Relaxed structures: I4/mmm Pt2Si(101) on P63/mmc Hf(10-10)

8 cells of Pt2Si(101) on 7 of Hf(10-10), with [15-1] along [1-21-6]; the film is strained by +0.7% and −1.2% in the plane and +0.4% along its normal. The learned potential PET-MAD placed the film on the substrate, for up to three pairs of terminations. DFT then relaxed up to 6 Å on each side of the interface, with the rest of the substrate held and the rest of the film rigid, and the same atoms of each slab alone.

The interface (70 Hf, 64 Pt and 32 Si atoms), relaxed in r2SCAN+rVV10:
166
Lattice="3.1827 10.0441 0 -9.5482 5.022 0 0 0 38.4" pbc="T T F"
Hf -6.383 3.772 6.715
Hf -3.2 3.771 6.715
Hf -0.017 3.772 6.715
Hf -6.383 8.793 6.715
Hf -3.2 8.793 6.715
Hf -0.017 8.793 6.715
Hf -6.383 13.816 6.715
Hf -1.607 1.257 7.606
Hf -7.972 6.279 7.606
Hf -4.789 6.279 7.606
Hf -1.607 6.279 7.606
Hf 1.576 6.279 7.606
Hf -4.789 11.301 7.606
Hf -1.607 11.301 7.606
Hf -4.784 3.771 9.385
Hf -1.601 3.771 9.385
Hf -7.966 8.793 9.385
Hf -4.784 8.793 9.385
Hf -1.601 8.793 9.385
Hf 1.582 8.793 9.385
Hf -4.783 13.815 9.385
Hf -0.008 1.257 10.33
Hf -6.374 6.279 10.33
Hf -3.191 6.279 10.33
Hf -0.008 6.279 10.33
Hf -6.374 11.301 10.33
Hf -3.191 11.301 10.33
Hf -0.008 11.301 10.33
Hf -6.365 3.767 12.156
Hf -3.183 3.767 12.156
Hf 0 3.766 12.156
Hf -6.365 8.789 12.156
Hf -3.183 8.789 12.156
Hf 0 8.789 12.156
Hf -6.366 13.811 12.156
Hf -1.591 1.256 13.075
Hf -7.957 6.277 13.075
Hf -4.774 6.277 13.075
Hf -1.591 6.277 13.075
Hf 1.591 6.277 13.075
Hf -4.774 11.3 13.075
Hf -1.591 11.3 13.075
Hf -4.749 3.781 14.758
Hf -1.58 3.823 14.868
Hf -1.628 8.739 14.899
Hf -4.789 8.799 14.913
Hf -4.815 13.815 14.901
Hf 1.629 8.76 14.991
Hf -7.994 8.851 15.002
Hf -3.138 11.331 15.71
Hf -6.432 6.256 15.793
Hf -0.052 11.205 15.849
Hf -0.049 1.275 15.969
Hf -6.323 11.267 15.972
Hf -3.388 6.342 16.106
Hf -0.085 6.43 16.088
Hf -3.179 3.627 17.286
Hf -6.192 3.663 17.339
Hf -2.95 9.11 17.549
Hf -0.109 3.783 17.636
Hf -6.251 13.797 17.712
Hf -6.138 8.588 17.766
Hf 0.116 9.015 18.149
Hf 1.607 6.164 18.634
Hf -4.689 11.34 18.65
Hf -7.675 6.054 18.747
Hf -1.737 6.424 18.702
Hf -1.194 1.282 19.127
Hf -1.355 11.838 19.27
Hf -4.624 5.157 19.388
Pt -4.218 7.735 19.469
Pt -2.171 3.738 19.687
Pt -8.092 8.424 19.691
Pt -3.836 13.593 19.878
Pt 1.981 8.483 20.117
Pt -1.979 9.172 20.066
Pt -5.963 9.949 20.521
Pt -0.277 5.497 20.721
Si 0.201 10.071 20.946
Si -6.165 7.499 21.165
Si -3.679 10.882 21.237
Si -0.484 3.055 21.33
Si -8.628 4.58 21.267
Si -4.607 3.513 21.442
Si -2.269 7.013 21.411
Si 1.845 6.37 21.452
Pt -0.922 0.794 21.991
Pt -6.372 5.289 21.98
Pt -5.535 12.293 22.028
Pt -2.594 4.754 22.143
Pt -0.054 7.877 22.098
Pt -4.057 8.531 22.081
Pt -1.52 11.292 22.119
Pt -7.945 9.021 22.298
Pt -0.591 3.11 23.743
Pt -6.088 7.515 23.731
Pt -5.312 14.482 23.735
Pt -4.548 3.733 23.799
Pt 1.87 6.316 23.826
Pt -2.151 6.958 23.801
Pt 0.287 10.029 23.786
Pt -3.734 10.709 23.76
Si -6.352 5.228 24.505
Si -3.987 8.389 24.549
Si -5.539 12.16 24.528
Si -0.789 0.827 24.559
Si -2.379 4.607 24.551
Si 0.003 7.743 24.555
Si -7.968 8.981 24.638
Si -1.581 11.479 24.586
Pt -2.632 2.285 25.399
Pt -0.245 5.424 25.399
Pt -4.223 6.052 25.399
Pt -8.202 6.68 25.399
Pt 2.142 8.563 25.399
Pt -1.836 9.191 25.399
Pt -5.815 9.818 25.399
Pt -3.428 12.957 25.399
Pt -0.697 0.749 27.044
Pt -2.289 4.516 27.044
Pt -6.267 5.143 27.044
Pt 0.098 7.654 27.044
Pt -3.88 8.282 27.044
Pt -7.858 8.91 27.044
Pt -1.493 11.421 27.044
Pt -5.471 12.049 27.044
Si -2.536 2.204 27.853
Si -0.149 5.343 27.853
Si -4.128 5.97 27.853
Si -8.106 6.598 27.853
Si 2.238 8.481 27.853
Si -1.741 9.109 27.853
Si -5.719 9.737 27.853
Si -3.332 12.875 27.853
Pt -0.392 3.023 28.686
Pt -4.37 3.651 28.686
Pt -1.984 6.79 28.686
Pt -5.962 7.417 28.686
Pt 0.404 9.928 28.686
Pt -3.575 10.556 28.686
Pt -7.553 11.184 28.686
Pt -5.166 14.323 28.686
Pt -2.529 2.175 30.265
Pt -0.142 5.314 30.265
Pt -4.121 5.942 30.265
Pt -8.099 6.57 30.265
Pt 2.245 8.453 30.265
Pt -1.734 9.081 30.265
Pt -5.712 9.708 30.265
Pt -3.325 12.847 30.265
Si -0.435 3.021 31.228
Si -4.414 3.649 31.228
Si 1.952 6.16 31.228
Si -2.027 6.788 31.228
Si -6.005 7.416 31.228
Si 0.36 9.927 31.228
Si -3.618 10.555 31.228
Si -5.209 14.321 31.228
Pt -0.684 0.712 31.718
Pt -2.276 4.478 31.718
Pt -6.254 5.106 31.718
Pt 0.111 7.617 31.718
Pt -3.867 8.245 31.718
Pt -7.846 8.873 31.718
Pt -1.48 11.384 31.718
Pt -5.458 12.011 31.718

The strained slab of I4/mmm Pt2Si(101) alone (64 Pt and 32 Si atoms), relaxed in r2SCAN+rVV10:
96
Lattice="3.1827 10.0441 0 -9.5482 5.022 0 0 0 24" pbc="T T F"
Pt -2.684 2.359 6.503
Pt -0.297 5.497 6.503
Pt -4.276 6.125 6.503
Pt -8.254 6.753 6.503
Pt 2.09 8.636 6.503
Pt -1.889 9.264 6.503
Pt -5.867 9.892 6.503
Pt -3.48 13.031 6.503
Si -0.548 3.19 7.025
Si -4.526 3.817 7.025
Si 1.839 6.328 7.025
Si -2.139 6.956 7.025
Si -6.118 7.584 7.025
Si 0.248 10.095 7.025
Si -3.731 10.723 7.025
Si -5.322 14.489 7.025
Pt -0.834 0.893 7.948
Pt -2.425 4.66 7.948
Pt -6.404 5.287 7.948
Pt -0.038 7.798 7.948
Pt -4.017 8.426 7.948
Pt -7.995 9.054 7.948
Pt -1.63 11.565 7.948
Pt -5.608 12.193 7.948
Pt -0.592 3.183 9.536
Pt -4.57 3.81 9.536
Pt 1.795 6.321 9.536
Pt -2.183 6.949 9.536
Pt -6.162 7.577 9.536
Pt 0.204 10.088 9.536
Pt -3.775 10.716 9.536
Pt -5.366 14.482 9.536
Si -0.839 0.869 10.374
Si -2.431 4.635 10.374
Si -6.409 5.263 10.374
Si -0.044 7.774 10.374
Si -4.022 8.402 10.374
Si -8 9.029 10.374
Si -1.635 11.54 10.374
Si -5.614 12.168 10.374
Pt -2.675 2.321 11.179
Pt -0.288 5.46 11.179
Pt -4.266 6.088 11.179
Pt -8.245 6.715 11.179
Pt 2.099 8.598 11.179
Pt -1.879 9.226 11.179
Pt -5.857 9.854 11.179
Pt -3.47 12.993 11.179
Pt -0.74 0.785 12.823
Pt -2.331 4.551 12.823
Pt -6.31 5.179 12.823
Pt 0.056 7.69 12.823
Pt -3.923 8.318 12.823
Pt -7.901 8.946 12.823
Pt -1.535 11.457 12.823
Pt -5.514 12.084 12.823
Si -2.579 2.239 13.633
Si -0.192 5.378 13.633
Si -4.17 6.006 13.633
Si -8.149 6.634 13.633
Si 2.195 8.517 13.633
Si -1.783 9.145 13.633
Si -5.762 9.773 13.633
Si -3.375 12.911 13.633
Pt -0.435 3.059 14.465
Pt -4.413 3.686 14.465
Pt 1.952 6.197 14.465
Pt -2.026 6.825 14.465
Pt -6.005 7.453 14.465
Pt 0.361 9.964 14.465
Pt -3.617 10.592 14.465
Pt -5.209 14.358 14.465
Pt -2.572 2.211 16.044
Pt -0.185 5.35 16.044
Pt -4.163 5.978 16.044
Pt -8.142 6.605 16.044
Pt 2.202 8.489 16.044
Pt -1.776 9.116 16.044
Pt -5.755 9.744 16.044
Pt -3.368 12.883 16.044
Si -0.478 3.057 17.008
Si -4.456 3.685 17.008
Si 1.909 6.196 17.008
Si -2.069 6.824 17.008
Si -6.048 7.451 17.008
Si 0.318 9.963 17.008
Si -3.661 10.59 17.008
Si -5.252 14.357 17.008
Pt -0.727 0.748 17.498
Pt -2.318 4.514 17.498
Pt -6.297 5.142 17.498
Pt 0.069 7.653 17.498
Pt -3.91 8.281 17.498
Pt -7.888 8.908 17.498
Pt -1.523 11.419 17.498
Pt -5.501 12.047 17.498
